Relaxed surfaces of Au2As3 (C2/m)

Miller indices refer to the conventional cell with roughly a = 6.2 Å, b = 15.0 Å, c = 5.1 Å, beta = 108.7°. A slab's termination, or an adsorbate's site, needn't be the most stable one. Unless it was free, the lattice is the bulk crystal's, which may come from another functional.

A (010) slab (6 As and 4 Au atoms), relaxed in r2SCAN with the first 5 atoms held:
10
Lattice="5.0272 0 0 -2.1318 5.7889 0 0 0 20.1776" pbc="T T F"
Au -1.066 2.894 8.882
As 0.552 1.081 9.044
As 2.343 4.708 9.044
Au 1.981 1.447 10.975
Au 0.915 4.342 10.975
As 2.316 1.209 7.423
As 0.58 4.58 7.423
Au 0 0 12.563
As 3.458 1.835 12.863
As -0.563 3.954 12.863

A (010) slab (6 As and 4 Au atoms), relaxed in r2SCAN with the first 5 atoms held:
10
Lattice="5.0272 0 0 -2.1318 5.7889 0 0 0 20.1776" pbc="T T F"
As 2.316 1.209 6.173
As 0.58 4.58 6.173
Au -1.066 2.894 7.632
As 0.552 1.081 7.794
As 2.343 4.708 7.794
Au 1.881 1.424 9.841
Au 1.015 4.365 9.841
Au 0 0 11.449
As 3.462 1.836 11.646
As -0.566 3.953 11.646

A (010) slab (6 As and 4 Au atoms), relaxed in r2SCAN with the first 5 atoms held:
10
Lattice="5.0272 0 0 -2.1318 5.7889 0 0 0 20.1776" pbc="T T F"
As 3.458 1.835 6.064
As -0.563 3.954 6.064
Au 0 0 6.365
Au 1.981 1.447 7.953
Au 0.915 4.342 7.953
As 0.552 1.132 9.971
As 2.344 4.657 9.971
Au -1.066 2.894 10.575
As 2.255 1.206 11.651
As 0.64 4.583 11.651

A (010) slab with CO2H added as an adsorbate (6 As, 4 Au, 1 C, 1 H and 2 O atoms), relaxed in r2SCAN with the first 5 atoms held:
14
Lattice="5.0272 0 0 -2.1318 5.7889 0 0 0 20.1776" pbc="T T F"
As 2.316 1.209 6.173
As 0.58 4.58 6.173
Au -1.066 2.894 7.632
As 0.552 1.081 7.794
As 2.343 4.708 7.794
Au 1.902 1.399 9.818
Au 0.903 4.286 9.759
Au -2.052 5.643 11.384
As 3.586 1.776 11.534
As -0.375 3.934 11.786
C 2.809 1.685 13.407
O 1.63 1.648 13.64
H -0.394 1.683 14.036
O 3.718 1.679 14.374

A (010) slab with CO2H added as an adsorbate (6 As, 4 Au, 1 C, 1 H and 2 O atoms), relaxed in r2SCAN with the first 5 atoms held:
14
Lattice="5.0272 0 0 -2.1318 5.7889 0 0 0 20.1776" pbc="T T F"
As 3.458 1.835 6.064
As -0.563 3.954 6.064
Au 0 0 6.365
Au 1.981 1.447 7.953
Au 0.915 4.342 7.953
As 0.646 1.153 9.935
As 2.406 4.765 9.935
Au 3.939 2.851 10.118
As 2.307 1.501 11.661
As 0.846 4.928 11.796
O -1.846 5.313 13.528
C 1.979 5.306 13.451
H 0.268 5.451 14.318
O 1.216 5.503 14.533

A (010) slab with CO2H added as an adsorbate (6 As, 4 Au, 1 C, 1 H and 2 O atoms), relaxed in r2SCAN with the first 5 atoms held:
14
Lattice="5.0272 0 0 -2.1318 5.7889 0 0 0 20.1776" pbc="T T F"
As 2.316 1.209 6.173
As 0.58 4.58 6.173
Au -1.066 2.894 7.632
As 0.552 1.081 7.794
As 2.343 4.708 7.794
Au 0.763 4.269 9.659
Au 1.803 1.406 9.888
As -0.961 3.842 11.344
Au 2.55 5.769 11.304
As 3.091 1.721 11.93
O 0.144 4.072 12.838
C -0.425 4.448 13.982
O -1.601 4.65 14.152
H 0.347 4.55 14.759
